Relaxed structures: amorphous Ta52Ge26Ti22 oxide

A learned potential made each cell by melting and quenching, and DFT then relaxed it at 0 K.

A cell of the glass, with its volume free (Ge8O70Ta16Ti7), relaxed in r2SCAN+rVV10:
101
Lattice="11.2204 0 0 0 11.2204 0 0 0 11.2204" pbc="T T T"
O 1.066 7.099 0.02
Ti 6.678 0.067 0.247
O 10.398 2.558 0.167
Ti 4.147 1.301 0.395
Ta 7.601 4.876 0.51
O 9.621 5.157 0.742
O 0.702 0.114 0.791
O 6.844 9.553 0.858
O 8.291 0.68 1.213
O 5.723 1.309 1.227
O 5.951 4.374 1.216
O 8.37 3.211 1.5
Ta 7.282 7.898 1.548
O 9.253 8.225 1.56
O 2.997 1.133 1.836
O 0.499 5.149 1.76
Ta 10.364 3.587 1.975
O 3.419 4.087 2.119
O 5.467 7.564 2.201
Ta 1.18 1.101 2.281
O 1.045 2.99 2.349
O 7.772 5.993 2.334
O 10.319 1.703 2.746
O 2.628 6.572 2.727
Ge 1.981 4.887 2.78
Ge 8.784 0.827 2.908
Ta 5.142 4.173 2.949
O 3.386 9.278 3.044
Ta 9.84 8.638 3.303
O 9.432 10.505 3.331
Ta 4.124 7.449 3.525
O 7.682 8.466 3.506
O 0.516 8.842 3.468
O 9.711 4.21 3.618
O 1.293 0.21 3.927
O 7.568 1.461 3.95
Ti 8.515 5.563 3.942
O 9.824 6.805 3.881
O 5.032 2.633 3.96
O 7.016 4.175 3.978
O 4.694 5.631 4.006
Ta 2.06 9.622 4.299
O 1.769 4.507 4.482
O 5.391 8.009 4.974
Ta 6.653 2.692 5.193
O 2.776 8.011 5.156
Ta 7.12 8.553 5.375
O 9.373 8.856 5.401
O 7.559 6.504 5.472
O 6.386 10.357 5.514
O 3.186 10.799 5.55
O 2.114 2.161 5.942
O 10.618 1.244 5.996
O 0.823 9.922 6.016
O 5.29 1.693 6.234
Ti 2.099 3.984 6.218
Ti 1.1 0.72 6.293
Ta 4.874 11.155 6.294
O 8.027 2.216 6.409
O 0.494 7.273 6.429
O 6.258 4.173 6.494
O 3.103 5.643 6.532
Ge 10.772 8.756 6.465
O 9.007 4.841 6.841
Ge 7.342 5.439 6.906
O 0.529 4.326 7.04
Ta 2.33 7.22 6.994
Ge 9.344 1.452 7.193
O 7.389 8.52 7.249
O 8.755 11.091 7.676
O 3.429 8.56 7.869
Ti 10.258 4.356 8.016
O 0.996 0.715 8.102
O 2.948 3.571 8.084
O 4.725 10.865 8.092
O 10.532 8.958 8.165
O 9.867 2.586 8.456
O 7.08 6.187 8.487
O 1.85 6.698 8.782
Ge 7.221 7.908 8.889
Ge 9.406 10.06 8.938
O 10.195 5.662 9.335
O 5.748 8.606 9.447
Ta 4.103 9.521 9.43
O 8.397 8.89 9.775
O 2.246 10.266 9.802
Ta 2.91 3.623 9.872
Ta 0.999 0.353 10.019
O 10.328 11.08 9.997
O 7.567 0.86 10.138
O 7.874 3.702 10.302
O 1.069 4.266 10.347
Ge 2.604 6.867 10.359
O 2.119 1.84 10.456
O 3.468 5.362 10.546
O 4.451 2.772 10.568
O 4.76 10.969 10.737
O 3.567 8.217 10.753
Ta 11.193 5.615 10.94
Ti 8.666 2.152 11.085
O 7.279 6.733 11.183

A cell of the glass, with its volume free (Ge8O70Ta16Ti7), relaxed in r2SCAN+rVV10:
101
Lattice="11.2353 0 0 0 11.2353 0 0 0 11.2353" pbc="T T T"
O 7.88 3.374 0.066
Ta 5.819 3.533 0.189
O 4.044 4.187 0.18
O 6.308 5.419 0.171
O 5.794 1.569 0.303
Ta 9.39 4.967 0.504
O 6.451 10.275 0.75
O 10.739 6.206 0.753
Ge 8.851 2.068 0.85
Ti 2.562 4.06 1.179
Ta 4.352 9.029 1.159
O 10.054 3.293 1.294
O 3.014 7.803 1.268
Ta 1.062 7.216 1.384
O 11.148 10.581 1.428
Ge 6.438 0.602 1.592
O 2.549 2.293 1.697
O 3.347 10.599 1.786
O 1.671 5.516 1.929
O 8.376 5.631 1.968
O 5.843 3.319 2.129
O 7.955 1.294 2.16
O 0.415 8.319 2.728
Ta 3.018 0.92 2.898
O 3.791 4.716 2.887
O 5.333 0.461 2.967
O 5.092 8.817 2.964
Ge 0.22 10.139 3.134
O 1.256 0.428 3.361
O 10.326 5.684 3.733
Ta 5.263 3.616 3.883
Ta 8.333 5.853 3.866
O 9.865 10.24 3.88
O 3.843 2.304 3.993
O 6.599 5.176 3.96
O 2.77 7.2 4.147
Ge 3.057 5.467 4.289
Ta 5.367 10.128 4.264
O 7.226 10.235 4.276
O 8.363 7.68 4.427
O 3.538 11.005 4.617
O 1.105 9.573 4.659
Ge 8.673 9.396 4.82
O 6.492 2.505 4.855
O 1.58 4.842 4.89
Ge 1.503 7.916 5.135
O 8.851 4.506 5.23
O 4.359 4.81 5.355
Ta 10.983 5.072 5.394
O 0.055 3.144 5.581
O 9.023 1.697 5.761
O 0.257 6.957 5.816
Ti 2.262 10.64 5.932
O 5.129 9.464 5.968
Ti 7.646 3.091 6.072
O 0.814 0.408 6.278
O 2.472 8.771 6.363
Ta 10.686 1.712 6.516
O 8.743 9.673 6.53
O 4.577 7.008 6.697
O 6.571 4.455 6.751
Ge 5.16 5.401 7.138
O 10.356 5.021 7.254
O 4.396 2.209 7.366
Ti 4.186 8.582 7.368
O 3.233 10.838 7.525
O 7.362 2.019 7.6
O 11.053 9.264 7.777
O 9.012 7.365 8.034
O 3.805 4.85 8.115
O 1.662 3.14 8.228
Ge 5.851 1.808 8.345
O 10.476 2.088 8.312
Ta 9.121 9.218 8.377
Ti 3.463 3.161 8.584
O 6.074 6.135 8.634
O 5.464 8.883 8.646
Ti 9.999 5.956 8.718
O 2.769 8.571 8.822
O 7.824 10.618 8.925
O 0.299 6.825 9.004
O 5.412 0.267 9.074
Ta 0.931 8.638 9.2
Ta 3.197 11.068 9.423
O 5.48 3.117 9.505
Ta 0.436 3.023 9.683
O 3.123 1.603 9.816
O 10.284 4.342 9.929
O 7.748 8.478 9.937
O 1.407 10.59 9.864
O 10.234 9.613 9.989
Ta 6.366 9.922 9.954
O 8.551 5.989 10.249
Ta 6.725 6.765 10.187
O 4.228 10.08 10.694
O 0.414 1.533 10.761
O 1.541 4.007 10.877
Ti 10.869 11.081 10.997
O 9.227 0.72 11.062
O 0.947 8.257 11.089
O 5.587 8.039 11.197

A cell of the glass, with its volume free (Ge8O68Ta16Ti6), relaxed in r2SCAN+rVV10:
98
Lattice="10.7504 0 0 0 10.7504 0 0 0 10.7504" pbc="T T T"
Ta 2.869 2.32 0.412
O 9.468 3.052 0.454
O 4.576 9.574 0.454
O 6.934 8.511 0.552
O 1.361 1.268 0.712
O 8.082 5.123 0.977
Ge 6.459 5.681 0.991
Ta 8.549 1.707 1.343
Ta 3.286 5.37 1.276
O 3.983 7.115 1.299
O 1.547 9.196 1.348
Ta 8.634 9.186 1.417
O 6.888 2.539 1.545
Ge 5.297 8.308 1.485
O 9.957 10.739 1.5
O 2.056 3.767 1.63
O 9.962 7.827 1.578
Ge 0.96 0.018 1.841
O 4.029 1.9 1.823
O 5.23 4.669 1.841
O 1.478 6.11 1.943
O 7.57 10.729 2.084
O 6.245 6.828 2.346
Ta 0.884 7.866 2.576
Ti 5.545 2.323 2.76
O 5.175 9.197 3.037
O 7.94 8.624 3.134
O 9.122 1.93 3.169
O 1.821 0.454 3.274
O 3.308 5.173 3.306
Ta 1.388 4.693 3.508
O 5.981 0.947 3.748
O 2.538 8.103 3.675
O 10.717 9.222 3.657
Ti 6.921 10.036 3.807
Ti 5.635 5.5 3.905
O 0.149 6.525 3.918
O 10.096 4.355 4
O 1.15 2.802 4.05
O 5.62 3.538 4.19
O 7.458 5.584 4.406
Ti 9.995 2.473 4.597
Ta 3.953 8.793 4.643
O 5.109 7.091 4.708
Ta 9.259 5.995 4.866
Ta 2.002 1.125 5.074
O 3.304 10.474 5.14
O 10.734 0.744 5.16
O 3.391 2.374 5.216
O 1.83 5.097 5.34
O 8.122 10.384 5.294
Ta 9.954 9.572 5.374
O 9.172 7.79 5.459
O 5.846 9.435 5.453
O 4.967 5.062 5.836
O 8.934 2.821 5.988
Ta 5.017 3.052 6.126
O 0.983 8.941 6.102
O 5.403 1.174 6.519
O 9.919 5.361 6.536
O 3.664 8.104 6.456
Ge 0.772 4.624 6.624
O 0.834 2.886 6.746
Ta 4.931 6.736 6.786
O 6.65 3.358 6.992
Ta 6.394 10.44 6.984
O 1.752 0.569 7.145
O 9.947 9.942 7.313
Ge 8.219 2.751 7.608
O 3.876 3.414 7.636
O 6.478 7.252 7.687
O 7.691 0.993 7.791
Ta 1.124 9.449 7.926
O 1.472 5.281 8.083
O 4.063 5.945 8.208
O 7.693 9.372 8.178
Ti 0.864 1.78 8.329
O 9.772 1.895 8.428
O 5.26 9.94 8.402
O 0.525 7.802 8.774
O 8.186 3.953 8.907
Ti 3.171 4.482 8.881
O 2.725 9.35 8.937
Ta 9.03 10.687 8.96
O 0.334 0.016 9.248
O 1.83 2.94 9.397
O 8.658 6.454 9.406
Ta 7.411 7.72 9.393
Ge 0.872 6.281 9.492
Ge 4.069 10.166 9.676
O 3.731 1.103 9.93
O 8.967 9.042 10.144
O 6.068 6.454 10.213
Ge 9.015 4.595 10.306
O 2.412 5.946 10.269
O 8.188 0.781 10.416
O 10.655 5.197 10.4
O 3.901 4.016 10.566

A cell of the glass, with its volume free (Ge8O70Ta16Ti7), relaxed in r2SCAN+rVV10:
101
Lattice="11.5056 0 0 0 11.5056 0 0 0 11.5056" pbc="T T T"
O 3.149 5.663 0.021
Ge 1.131 0.296 0.179
O 1.924 3.316 0.155
Ti 0.13 3.94 0.483
O 8.702 6.924 0.511
Ta 1.477 6.742 0.684
O 5.253 8.202 0.825
O 11.116 0.387 0.99
Ge 3.102 2.391 1.129
O 2.521 0.767 1.216
Ti 6.674 0.814 1.505
O 10.285 4.631 1.617
O 0.06 7.651 1.591
O 5.358 5.58 1.704
Ge 8.993 5.76 1.804
O 2.751 7.69 1.799
Ti 8.434 8.732 1.775
O 8.412 0.58 2.005
O 6.146 2.445 1.959
O 1.378 5.164 1.997
O 0.181 2.597 2.149
O 9.905 9.704 2.236
O 5.395 11.235 2.156
O 7.755 4.67 2.272
Ta 4.464 7.15 2.336
Ta 10.153 1.063 2.548
O 3.605 3.317 2.54
Ti 6.075 4.144 2.57
O 7.192 9.467 2.632
Ge 11.341 8.879 2.821
O 8.817 7.145 2.947
O 1.168 9.983 2.982
Ge 2.57 4.635 3.207
O 9.517 2.67 3.349
O 5.19 8.234 3.625
Ti 5.468 10.147 3.608
Ta 11.141 3.713 3.686
O 3.601 5.937 3.653
O 10.473 5.426 4.033
O 3.745 10.438 4.139
O 10.636 0.353 4.17
O 1.493 3.939 4.348
O 5.947 4.175 4.379
O 10.947 8.085 4.353
Ge 2.066 10.335 4.473
Ta 9.326 6.707 4.908
O 6.274 11.11 4.945
O 1.504 0.256 5.276
O 11.075 2.754 5.333
O 8.131 5.321 5.332
O 8.214 8.246 5.364
O 1.767 8.962 5.557
Ti 11.468 1.098 5.859
O 6.703 2.154 5.99
Ta 6.856 4.067 6.043
Ta 0.128 8.339 6.324
O 10.418 6.811 6.445
O 10.543 9.761 6.595
Ta 6.412 0.395 6.682
O 5.773 9.023 6.873
O 5.546 4.942 7.036
Ti 7.535 8.65 6.957
O 10.08 0.79 7.117
O 7.853 10.689 7.123
O 4.722 11.286 7.389
O 1.014 1.675 7.451
O 7.25 6.901 7.534
O 8.148 3.962 7.621
O 0.749 8.03 8.047
O 10.903 3.679 8.098
Ta 9.666 10.809 8.149
Ta 4.455 9.581 8.228
O 6.663 1.259 8.419
O 4.359 7.532 8.361
Ta 5.717 6.298 8.455
O 8.752 8.837 8.577
O 2.657 9.747 8.701
Ta 0.822 2.627 8.977
O 2.34 3.787 9.059
Ta 9.335 4.026 9.051
O 11.257 10.437 9.06
O 9.224 5.85 9.545
O 8.897 0.176 9.643
O 5.124 4.898 9.643
Ta 1.06 9.115 9.66
O 5.437 9.717 9.818
Ge 7.559 1.284 9.889
O 6.695 7.207 9.987
O 8.255 2.882 10.143
Ta 9.011 7.664 10.144
O 1.205 1.197 10.171
O 10.693 8.24 10.373
O 10.883 3.169 10.48
Ta 3.558 4.246 10.467
O 1.844 7.674 10.583
Ge 6.189 8.6 10.975
O 6.611 0.711 11.207
O 0.355 5.518 11.171
O 1.415 10.159 11.241
O 7.876 9.099 11.33
O 4.338 2.782 11.402

A cell of the glass, with its volume free (Ge8O70Ta16Ti7), relaxed in r2SCAN+rVV10:
101
Lattice="10.9 0 0 0 10.9 0 0 0 10.9" pbc="T T T"
Ta 10.35 2.471 0.009
O 3.569 8.356 0.026
Ti 2.249 2.15 0.301
Ge 10.798 6.595 0.37
O 8.009 9.086 0.393
O 6.047 3.872 0.542
Ti 2.814 9.935 0.54
O 1.582 6.523 0.837
O 0.777 1.421 1.025
O 6.196 7.26 1.317
O 7.501 1.471 1.464
Ta 5.965 0.442 1.623
O 10.126 9.744 1.625
O 9.821 3.258 1.745
O 3.918 5.622 1.677
Ta 7.745 3.457 1.814
Ta 4.506 3.837 1.789
O 9.949 7.022 1.832
O 8.057 5.396 1.949
O 1.684 9.65 1.923
O 2.642 3.034 1.956
O 4.002 10.424 1.956
O 5.038 1.932 2.173
Ge 2.553 6.517 2.299
Ti 6.844 6.406 2.776
O 6.486 10.053 2.898
O 6.118 4.387 2.957
Ta 9.791 8.5 2.997
O 3.166 7.929 3.162
O 7.963 7.821 3.524
Ta 2.79 9.921 3.484
O 8.228 3.018 3.58
O 1.837 5.63 3.626
O 0.771 2.557 3.694
Ge 2.498 2.711 3.746
Ti 10.082 3.426 3.787
O 3.951 3.789 3.805
O 3.143 1.052 4.005
O 0.363 8.017 4.018
O 10.359 5.149 4.078
O 5.267 6.497 4.058
O 9.129 9.998 4.12
Ta 7.344 9.643 4.544
Ti 5.529 4.561 4.831
O 4.13 9.391 4.779
O 1.661 10.388 4.994
Ta 0.699 6.338 5.074
O 6.72 0.436 5.232
O 7.268 5.324 5.222
Ta 4.201 7.561 5.294
O 9.958 3.018 5.632
O 6.219 8.393 5.565
O 2.426 2.713 5.733
O 2.37 7.373 5.654
Ge 2.529 0.817 5.882
O 5.604 3.053 5.85
O 4.141 5.326 5.94
O 9.898 6.755 5.982
O 1.32 5.071 6.427
Ge 8.406 5.953 6.382
O 8.16 9.368 6.427
O 4.168 0.726 6.505
Ge 2.852 4.269 6.598
Ta 5.935 1.361 6.654
O 9.935 0.649 7.144
Ta 9.385 2.435 7.248
O 4.708 7.754 7.27
O 0.147 9.031 7.312
O 7.592 2.094 7.376
Ti 6.584 8.534 7.44
Ge 9.526 9.87 7.373
O 1.792 0.409 7.471
O 8.922 4.676 7.524
O 7.546 7.018 7.506
O 6.101 10.522 7.873
O 3.52 3.811 8.116
Ta 1.667 9.608 8.326
O 2.226 7.701 8.52
O 5.243 1.973 8.726
O 3.643 9.736 8.724
O 6.705 4.376 8.907
O 8.784 9.577 8.916
O 9.903 3.038 8.968
Ti 4.88 0.208 9.194
Ta 3.977 7.604 9.19
Ta 4.955 3.915 9.407
O 5.97 8.223 9.403
Ta 8.552 4.749 9.466
O 4.432 5.822 9.542
O 1.006 10.046 9.995
O 1.137 3.082 10.17
O 7.972 6.407 10.161
O 10.498 7.99 10.274
O 9.682 0.754 10.449
O 10.274 5.186 10.396
O 3.217 0.666 10.518
Ta 9.734 9.723 10.645
O 5.748 10.76 10.724
O 3.811 3.346 10.826
O 8.4 3.35 10.76
Ge 7.033 7.75 10.754

A cell of the glass, with its volume free (Ge8O70Ta16Ti7), relaxed in r2SCAN+rVV10:
101
Lattice="10.8675 0 0 0 10.8675 0 0 0 10.8675" pbc="T T T"
Ta 4.638 4.748 0.047
O 3.585 3.116 0.133
O 10.369 5.717 0.068
Ti 9.276 9.989 0.139
O 0.982 2.859 0.197
O 8.184 7.656 0.187
O 9.239 3.449 0.472
Ge 7.565 3.493 0.802
O 6.907 1.918 0.858
O 5.583 6.471 0.886
Ta 6.36 8.117 0.85
Ta 5.598 0.51 1.108
Ti 2.376 1.736 1.249
Ta 0.009 4.211 1.184
O 10.64 8.834 1.176
O 5.054 9.556 1.168
Ta 1.704 9.007 1.594
O 4.104 1.336 1.833
O 1.886 10.825 1.851
O 4.453 4.512 1.975
O 1.098 5.566 2.084
O 8.755 9.896 2.05
O 7.311 4.44 2.293
O 2.902 7.727 2.457
O 1.128 2.524 2.569
O 6.566 0.292 2.803
O 9.075 6.95 2.762
O 6.575 8.183 2.78
Ge 9.794 8.569 2.827
O 9.908 4.124 2.862
O 9.379 1.43 3.211
Ta 5.737 4.67 3.29
O 0.684 8.32 3.285
Ta 1.835 6.589 3.592
Ge 9.457 5.55 3.743
Ta 8.1 0.098 3.788
Ge 0.045 2.005 3.884
O 2.699 4.948 4.074
O 5.515 3.11 4.225
O 5.424 6.206 4.261
O 9.27 9.373 4.36
Ti 5.98 7.988 4.495
O 0.067 6.061 4.587
O 0.422 0.535 4.773
O 8.126 5.167 4.805
O 4.455 8.747 5.002
O 6.998 9.647 5.139
O 4.905 0.629 5.16
O 2.832 2.269 5.177
O 0.269 3.235 5.166
O 7.785 1.214 5.286
Ti 2.122 3.936 5.447
Ge 4.579 2.352 5.541
O 2.005 7.117 5.475
O 7.034 7.337 6.033
O 2.342 10.235 6.027
O 3.976 4.078 6.242
Ta 4.166 10.196 6.244
O 9.453 7.42 6.29
Ta 8.339 8.987 6.361
Ta 0.55 10.685 6.527
Ta 0.502 6.682 6.586
Ta 8.059 5.81 6.668
O 9.513 10.398 6.717
O 9.925 5.209 6.821
Ge 7.395 1.831 6.86
O 5.772 2.456 6.884
O 1.402 4.889 6.88
O 8.626 3.064 6.988
O 0.607 8.702 6.986
Ti 10.395 3.405 7.173
O 6.601 4.801 7.157
O 0.24 1.594 7.3
Ge 4.903 4.803 7.506
O 3.825 0.916 7.634
O 4.661 6.515 7.639
O 5.279 9.656 7.667
O 7.746 8.986 8.143
O 7.358 0.728 8.213
O 2.909 8.41 8.332
O 2.125 2.66 8.595
O 8.395 6.252 8.595
O 0.348 6.901 8.602
O 1.027 10.619 8.55
O 4.595 3.824 8.945
Ti 1.171 8.757 8.883
Ti 6.515 10.138 8.933
O 10.451 3.231 8.957
Ge 4.196 7.471 9.038
Ta 3.787 1.932 9.172
Ta 0.662 1.66 9.357
O 10.086 8.869 9.648
Ta 9.532 6.984 9.847
O 5.539 8.311 9.817
O 5.129 0.692 10.026
O 3.629 6.14 10.097
O 2.397 0.966 10.359
O 10.171 0.572 10.497
O 6.467 4.332 10.57
O 1.908 8.681 10.655
O 7.318 10.084 10.748
